Relaxed structures from a DFT study of the reaction N2H4* → NH2NH* + H* on Mo(110) precovered with 12.5 NH per nm²

They can include metastable forms and reference structures, such as a clean host or a free molecule. Learned potentials proposed many of the starting structures, and made any amorphous part.

A slab (H14Mo64N14), relaxed in rev-vdW-DF2 with the first 32 atoms held:
92
Lattice="10.9074 0 0 -3.6358 10.2836 0 0 0 25" pbc="T T F"
Mo 0 0 6
Mo 2.727 0 6
Mo 5.454 0 6
Mo 8.181 0 6
Mo -0.909 2.571 6
Mo 1.818 2.571 6
Mo 4.545 2.571 6
Mo 7.272 2.571 6
Mo -1.818 5.142 6
Mo 0.909 5.142 6
Mo 3.636 5.142 6
Mo 6.363 5.142 6
Mo -2.727 7.713 6
Mo 0 7.713 6
Mo 2.727 7.713 6
Mo 5.454 7.713 6
Mo 0.909 1.285 8.226
Mo 3.636 1.285 8.226
Mo 6.363 1.285 8.226
Mo 9.089 1.285 8.226
Mo 0 3.856 8.226
Mo 2.727 3.856 8.226
Mo 5.454 3.856 8.226
Mo 8.181 3.856 8.226
Mo -0.909 6.427 8.226
Mo 1.818 6.427 8.226
Mo 4.545 6.427 8.226
Mo 7.272 6.427 8.226
Mo -1.818 8.998 8.226
Mo 0.909 8.998 8.226
Mo 3.636 8.998 8.226
Mo 6.363 8.998 8.226
Mo 5.433 0.018 10.443
Mo 8.132 0.013 10.432
Mo 7.325 2.569 10.442
Mo 3.626 5.15 10.444
Mo -0.075 7.714 10.435
Mo 2.656 7.716 10.446
Mo 5.375 7.712 10.439
Mo 8.095 7.707 10.425
Mo 2.692 0.038 10.492
Mo 10.847 0.03 10.474
Mo -0.858 2.565 10.478
Mo 1.852 2.558 10.537
Mo 4.574 2.576 10.466
Mo 0.912 5.149 10.453
Mo 6.347 5.131 10.482
Mo 9.082 5.141 10.481
Mo -2.235 8.964 12.63
Mo 0.528 8.966 12.649
Mo 6.786 1.375 12.715
Mo 5.624 3.939 12.698
Mo 8.314 3.968 12.71
Mo 4.399 6.481 12.749
Mo 7.129 6.52 12.748
Mo 3.22 8.996 12.67
Mo 5.912 9.002 12.653
Mo 4.059 1.335 12.769
Mo 9.551 1.42 12.801
Mo 2.877 3.942 12.773
Mo 0.114 3.974 12.76
Mo -1.046 6.513 12.758
Mo 1.678 6.472 12.758
Mo 1.388 1.382 12.965
N 8.192 0.053 13.739
N -0.873 10.128 13.718
N 7.31 10.159 13.704
N 5.482 0.016 13.75
N 1.533 4.847 14.014
N 4.305 4.818 13.985
N 6.981 4.819 13.972
N -1.24 4.852 13.99
N -2.391 7.424 14.002
N 0.35 7.418 14.006
N 3.074 7.424 13.995
N 5.79 7.43 13.99
N -0.021 2.411 14.079
N 2.841 2.38 14.093
H -0.824 10.129 14.747
H 7.264 10.161 14.734
H 1.888 10.245 14.779
H 4.53 10.277 14.768
H 4.314 4.839 15.011
H -1.302 4.891 15.014
H 1.491 4.856 15.04
H 6.945 4.894 14.994
H 0.328 7.431 15.033
H 3.034 7.416 15.022
H 5.753 7.439 15.017
H -2.42 7.458 15.029
H 2.835 2.491 15.116
H -0.057 2.579 15.094
